Relaxed surfaces of AlSi3Ni4 (R3)

Miller indices refer to the conventional cell with roughly a = 6.4 Å, c = 7.8 Å. A slab's termination, or an adsorbate's site, needn't be the most stable one. Unless it was free, the lattice is the bulk crystal's, which may come from another functional.

A (11-23) slab (5 Al, 20 Ni and 15 Si atoms), relaxed in RPBE with the first 11 atoms held:
40
Lattice="4.5659 0 0 0.0851 10.1329 0 0 0 22.8425" pbc="T T F"
Ni 2.912 3.161 9.684
Si 3.881 8.14 9.655
Ni 0.688 3.899 11.141
Si 1.607 9.018 11.103
Ni 1.639 1.313 11.289
Al 0.718 6.375 11.311
Si 3 4.767 11.476
Ni 3.913 9.807 11.471
Si 3.881 2.083 11.711
Ni 2.997 7.237 11.74
Si 1.607 2.961 13.159
Si 1.48 0.924 7.026
Al 0.598 8.41 7.103
Ni 1.526 3.3 7.244
Ni 0.564 5.929 7.202
Si 2.903 6.826 7.208
Ni 3.796 1.715 7.427
Si 3.76 4.065 7.4
Ni 2.882 9.232 7.718
Si 1.564 4.971 8.984
Ni 0.667 9.948 9.142
Al 0.63 2.317 9.259
Ni 1.652 7.385 9.256
Si 2.901 0.733 9.379
Ni 3.818 5.737 9.484
Ni 0.777 7.945 13.157
Ni 1.699 5.319 13.288
Al 0.695 0.29 13.38
Ni 3.934 3.734 13.487
Si 3.068 8.844 13.52
Ni 2.963 1.192 13.73
Si 4.002 6.124 13.785
Ni 0.657 1.895 15.189
Ni 1.751 9.33 15.343
Si 1.602 6.991 15.437
Ni 3.954 7.815 15.462
Si 2.996 2.817 15.608
Al 0.725 4.362 15.639
Ni 2.988 5.189 15.562
Si 3.908 0.03 15.747

A (11-23) slab (5 Al, 20 Ni and 15 Si atoms), relaxed in RPBE with the first 20 atoms held:
40
Lattice="4.5659 0 0 0.0851 10.1329 0 0 0 22.8425" pbc="T T F"
Si 1.48 0.924 5.776
Al 0.598 8.41 5.853
Ni 1.526 3.3 5.994
Ni 0.564 5.929 5.952
Si 2.903 6.826 5.958
Ni 3.796 1.715 6.177
Si 3.76 4.065 6.15
Ni 2.882 9.232 6.468
Si 1.564 4.971 7.734
Ni 0.667 9.948 7.892
Al 0.63 2.317 8.009
Ni 1.652 7.385 8.006
Si 2.901 0.733 8.129
Ni 3.818 5.737 8.234
Ni 2.912 3.161 8.434
Si 3.881 8.14 8.405
Ni 0.688 3.899 9.891
Si 1.607 9.018 9.853
Ni 1.639 1.313 10.039
Al 0.718 6.375 10.061
Si 3.003 4.753 10.204
Ni 3.898 9.817 10.201
Si 3.878 2.076 10.458
Ni 3.008 7.25 10.498
Ni 0.767 7.946 11.905
Si 1.547 2.964 11.991
Ni 1.693 5.312 12.027
Al 0.677 0.292 12.131
Ni 3.896 3.733 12.24
Si 3.055 8.851 12.268
Ni 2.943 1.196 12.481
Si 3.991 6.122 12.53
Ni 0.621 1.888 13.965
Ni 1.731 9.324 14.091
Si 1.583 6.988 14.18
Ni 3.936 7.809 14.209
Ni 2.967 5.189 14.308
Si 2.967 2.819 14.379
Al 0.701 4.367 14.407
Si 3.885 0.018 14.499

A (11-23) slab with Cl added as an adsorbate (10 Al, 1 Cl, 40 Ni and 30 Si atoms), relaxed in RPBE with the first 40 atoms held:
81
Lattice="9.1318 0 0 0.0851 10.1329 0 0 0 22.8425" pbc="T T F"
Si 3.908 0.03 5.845
Si 8.474 0.03 5.845
Si 2.996 2.817 5.984
Si 7.562 2.817 5.984
Al 0.725 4.362 5.954
Al 5.291 4.362 5.954
Ni 2.988 5.189 6.03
Ni 7.554 5.189 6.03
Ni 3.954 7.815 6.131
Ni 8.52 7.815 6.131
Si 1.602 6.991 6.156
Si 6.167 6.991 6.156
Ni 1.751 9.33 6.25
Ni 6.317 9.33 6.25
Ni 0.657 1.895 6.403
Ni 5.223 1.895 6.403
Si 4.002 6.124 7.808
Si 8.568 6.124 7.808
Ni 2.963 1.192 7.863
Ni 7.529 1.192 7.863
Ni 3.934 3.734 8.106
Ni 8.5 3.734 8.106
Si 3.068 8.844 8.072
Si 7.634 8.844 8.072
Al 0.695 0.29 8.213
Al 5.261 0.29 8.213
Ni 1.699 5.319 8.304
Ni 6.265 5.319 8.304
Si 1.607 2.961 8.434
Si 6.173 2.961 8.434
Ni 0.777 7.945 8.435
Ni 5.343 7.945 8.435
Si 3.881 2.083 9.881
Si 8.447 2.083 9.881
Ni 2.997 7.237 9.853
Ni 7.563 7.237 9.853
Si 3 4.767 10.116
Si 7.566 4.767 10.116
Ni 3.913 9.807 10.121
Ni 8.479 9.807 10.121
Ni 1.65 1.297 10.284
Ni 6.208 1.297 10.284
Al 0.724 6.377 10.289
Al 5.297 6.387 10.299
Ni 0.691 3.897 10.451
Ni 5.258 3.903 10.451
Si 1.604 9.013 10.504
Si 6.16 9.018 10.548
Ni 2.914 3.191 11.853
Ni 7.483 3.196 11.861
Si 3.856 8.094 12.033
Si 8.415 8.103 12.003
Ni 3.812 5.729 12.101
Ni 8.376 5.739 12.112
Si 2.897 0.725 12.211
Si 7.467 0.731 12.193
Al 0.637 2.315 12.316
Al 5.196 2.312 12.309
Ni 1.623 7.369 12.347
Ni 6.172 7.386 12.394
Ni 0.645 9.941 12.446
Si 1.56 4.967 12.615
Si 6.122 4.977 12.6
Ni 5.197 9.916 12.558
Ni 2.846 9.231 13.872
Ni 7.445 9.25 13.875
Ni 3.798 1.734 14.144
Ni 8.366 1.737 14.147
Si 3.751 4.073 14.185
Si 8.329 4.085 14.189
Ni 1.525 3.3 14.338
Ni 6.095 3.324 14.324
Ni 0.559 5.94 14.388
Ni 5.117 5.923 14.376
Si 2.897 6.835 14.39
Si 7.468 6.834 14.394
Si 6.086 0.989 14.52
Al 0.583 8.424 14.512
Si 1.481 0.929 14.555
Al 5.118 8.433 14.821
Cl 5.153 8.789 16.969

A (11-23) slab with Cl added as an adsorbate (10 Al, 1 Cl, 40 Ni and 30 Si atoms), relaxed in RPBE with the first 40 atoms held:
81
Lattice="9.1318 0 0 0.0851 10.1329 0 0 0 22.8425" pbc="T T F"
Si 1.48 0.924 5.776
Si 6.046 0.924 5.776
Al 0.598 8.41 5.853
Al 5.164 8.41 5.853
Ni 1.526 3.3 5.994
Ni 6.092 3.3 5.994
Ni 0.564 5.929 5.952
Ni 5.13 5.929 5.952
Si 2.903 6.826 5.958
Si 7.469 6.826 5.958
Ni 3.796 1.715 6.177
Ni 8.362 1.715 6.177
Si 3.76 4.065 6.15
Si 8.326 4.065 6.15
Ni 2.882 9.232 6.468
Ni 7.448 9.232 6.468
Si 1.564 4.971 7.734
Si 6.13 4.971 7.734
Ni 0.667 9.948 7.892
Ni 5.233 9.948 7.892
Al 0.63 2.317 8.009
Al 5.196 2.317 8.009
Ni 1.652 7.385 8.006
Ni 6.218 7.385 8.006
Si 2.901 0.733 8.129
Si 7.467 0.733 8.129
Ni 3.818 5.737 8.234
Ni 8.384 5.737 8.234
Ni 2.912 3.161 8.434
Ni 7.478 3.161 8.434
Si 3.881 8.14 8.405
Si 8.447 8.14 8.405
Ni 0.688 3.899 9.891
Ni 5.253 3.899 9.891
Si 1.607 9.018 9.853
Si 6.173 9.018 9.853
Ni 1.639 1.313 10.039
Ni 6.204 1.313 10.039
Al 0.718 6.375 10.061
Al 5.284 6.375 10.061
Si 3.007 4.749 10.224
Si 7.569 4.757 10.201
Ni 3.899 9.816 10.197
Ni 8.463 9.814 10.193
Si 3.88 2.088 10.455
Si 8.441 2.076 10.454
Ni 3.009 7.243 10.506
Ni 7.577 7.253 10.494
Ni 0.771 7.945 11.907
Ni 5.335 7.946 11.897
Si 1.543 2.957 11.957
Si 6.109 2.963 11.98
Ni 6.262 5.306 12.026
Al 0.661 0.29 12.118
Al 5.244 0.294 12.123
Ni 1.718 5.319 12.064
Ni 8.464 3.738 12.235
Ni 3.908 3.747 12.321
Si 3.049 8.848 12.256
Si 7.612 8.855 12.264
Ni 2.937 1.17 12.423
Ni 7.504 1.202 12.486
Si 8.558 6.127 12.519
Si 4.016 6.112 12.583
Ni 0.603 1.885 13.953
Ni 5.165 1.912 13.956
Si 6.166 7.014 14.149
Ni 1.722 9.338 14.082
Ni 6.291 9.35 14.089
Si 1.57 7.003 14.165
Ni 3.935 7.845 14.187
Ni 8.493 7.821 14.203
Si 2.889 2.716 14.302
Ni 7.532 5.2 14.295
Si 7.53 2.832 14.362
Al 0.697 4.366 14.38
Ni 2.961 5.215 14.411
Si 3.873 0.035 14.48
Si 8.449 0.018 14.501
Al 5.316 4.325 14.574
Cl 4.193 4.849 16.483

A (11-23) slab with OH added as an adsorbate (10 Al, 1 H, 40 Ni, 1 O and 30 Si atoms), relaxed in RPBE with the first 40 atoms held:
82
Lattice="9.1318 0 0 0.0851 10.1329 0 0 0 22.8425" pbc="T T F"
Si 3.908 0.03 5.845
Si 8.474 0.03 5.845
Si 2.996 2.817 5.984
Si 7.562 2.817 5.984
Al 0.725 4.362 5.954
Al 5.291 4.362 5.954
Ni 2.988 5.189 6.03
Ni 7.554 5.189 6.03
Ni 3.954 7.815 6.131
Ni 8.52 7.815 6.131
Si 1.602 6.991 6.156
Si 6.167 6.991 6.156
Ni 1.751 9.33 6.25
Ni 6.317 9.33 6.25
Ni 0.657 1.895 6.403
Ni 5.223 1.895 6.403
Si 4.002 6.124 7.808
Si 8.568 6.124 7.808
Ni 2.963 1.192 7.863
Ni 7.529 1.192 7.863
Ni 3.934 3.734 8.106
Ni 8.5 3.734 8.106
Si 3.068 8.844 8.072
Si 7.634 8.844 8.072
Al 0.695 0.29 8.213
Al 5.261 0.29 8.213
Ni 1.699 5.319 8.304
Ni 6.265 5.319 8.304
Si 1.607 2.961 8.434
Si 6.173 2.961 8.434
Ni 0.777 7.945 8.435
Ni 5.343 7.945 8.435
Si 3.881 2.083 9.881
Si 8.447 2.083 9.881
Ni 2.997 7.237 9.853
Ni 7.563 7.237 9.853
Si 3 4.767 10.116
Si 7.566 4.767 10.116
Ni 3.913 9.807 10.121
Ni 8.479 9.807 10.121
Ni 1.628 1.297 10.293
Ni 6.205 1.302 10.291
Al 0.729 6.382 10.301
Al 5.292 6.371 10.29
Ni 0.693 3.906 10.449
Ni 5.254 3.894 10.457
Si 1.596 9.019 10.533
Si 6.173 9.013 10.493
Ni 2.91 3.203 11.877
Ni 7.477 3.203 11.851
Si 3.876 8.095 11.974
Si 8.43 8.11 12.018
Ni 3.808 5.738 12.117
Ni 8.387 5.735 12.123
Si 7.46 0.733 12.203
Si 2.927 0.761 12.163
Al 0.635 2.332 12.321
Al 5.195 2.327 12.34
Ni 6.204 7.365 12.345
Ni 1.624 7.39 12.373
Ni 5.223 9.95 12.425
Ni 0.648 9.947 12.545
Si 6.124 4.973 12.624
Si 1.554 4.975 12.651
Ni 2.926 9.282 13.792
Ni 7.396 9.235 13.862
Ni 8.329 1.772 14.105
Ni 3.762 1.706 14.179
Si 3.741 4.061 14.204
Si 8.324 4.093 14.193
Ni 1.508 3.277 14.369
Ni 6.084 3.315 14.35
Ni 5.102 5.935 14.398
Ni 0.55 5.975 14.418
Si 2.896 6.883 14.406
Si 7.452 6.86 14.422
Al 5.143 8.428 14.49
Si 1.456 0.907 14.642
Si 6.031 0.935 14.55
Al 0.584 8.446 14.621
O 0.904 9.805 15.986
H 0.094 10.128 16.429

A (11-23) slab with OH added as an adsorbate (10 Al, 1 H, 40 Ni, 1 O and 30 Si atoms), relaxed in RPBE with the first 40 atoms held:
82
Lattice="9.1318 0 0 0.0851 10.1329 0 0 0 22.8425" pbc="T T F"
Si 3.908 0.03 5.845
Si 8.474 0.03 5.845
Si 2.996 2.817 5.984
Si 7.562 2.817 5.984
Al 0.725 4.362 5.954
Al 5.291 4.362 5.954
Ni 2.988 5.189 6.03
Ni 7.554 5.189 6.03
Ni 3.954 7.815 6.131
Ni 8.52 7.815 6.131
Si 1.602 6.991 6.156
Si 6.167 6.991 6.156
Ni 1.751 9.33 6.25
Ni 6.317 9.33 6.25
Ni 0.657 1.895 6.403
Ni 5.223 1.895 6.403
Si 4.002 6.124 7.808
Si 8.568 6.124 7.808
Ni 2.963 1.192 7.863
Ni 7.529 1.192 7.863
Ni 3.934 3.734 8.106
Ni 8.5 3.734 8.106
Si 3.068 8.844 8.072
Si 7.634 8.844 8.072
Al 0.695 0.29 8.213
Al 5.261 0.29 8.213
Ni 1.699 5.319 8.304
Ni 6.265 5.319 8.304
Si 1.607 2.961 8.434
Si 6.173 2.961 8.434
Ni 0.777 7.945 8.435
Ni 5.343 7.945 8.435
Si 3.881 2.083 9.881
Si 8.447 2.083 9.881
Ni 2.997 7.237 9.853
Ni 7.563 7.237 9.853
Si 3 4.767 10.116
Si 7.566 4.767 10.116
Ni 3.913 9.807 10.121
Ni 8.479 9.807 10.121
Ni 1.65 1.297 10.284
Ni 6.207 1.296 10.284
Al 0.724 6.377 10.289
Al 5.297 6.388 10.3
Ni 0.691 3.897 10.451
Ni 5.258 3.904 10.451
Si 1.605 9.013 10.503
Si 6.159 9.018 10.548
Ni 2.914 3.191 11.853
Ni 7.483 3.196 11.861
Si 3.857 8.095 12.038
Si 8.415 8.103 12.001
Ni 3.812 5.728 12.101
Ni 8.377 5.739 12.112
Si 2.898 0.724 12.211
Si 7.469 0.734 12.19
Al 0.637 2.316 12.316
Al 5.196 2.314 12.309
Ni 1.624 7.368 12.345
Ni 6.171 7.388 12.398
Ni 0.644 9.943 12.444
Si 1.56 4.966 12.614
Si 6.123 4.978 12.6
Ni 5.198 9.918 12.559
Ni 2.837 9.23 13.87
Ni 7.449 9.254 13.869
Ni 3.799 1.735 14.143
Ni 8.367 1.739 14.15
Si 3.752 4.071 14.185
Si 8.329 4.086 14.192
Ni 1.526 3.3 14.338
Ni 6.096 3.324 14.326
Ni 0.56 5.939 14.388
Ni 5.113 5.92 14.371
Si 2.897 6.836 14.388
Si 7.471 6.835 14.392
Si 6.089 0.99 14.52
Al 0.58 8.421 14.506
Si 1.482 0.931 14.553
Al 5.131 8.44 14.819
O 5.257 8.852 16.52
H 4.481 8.737 17.086
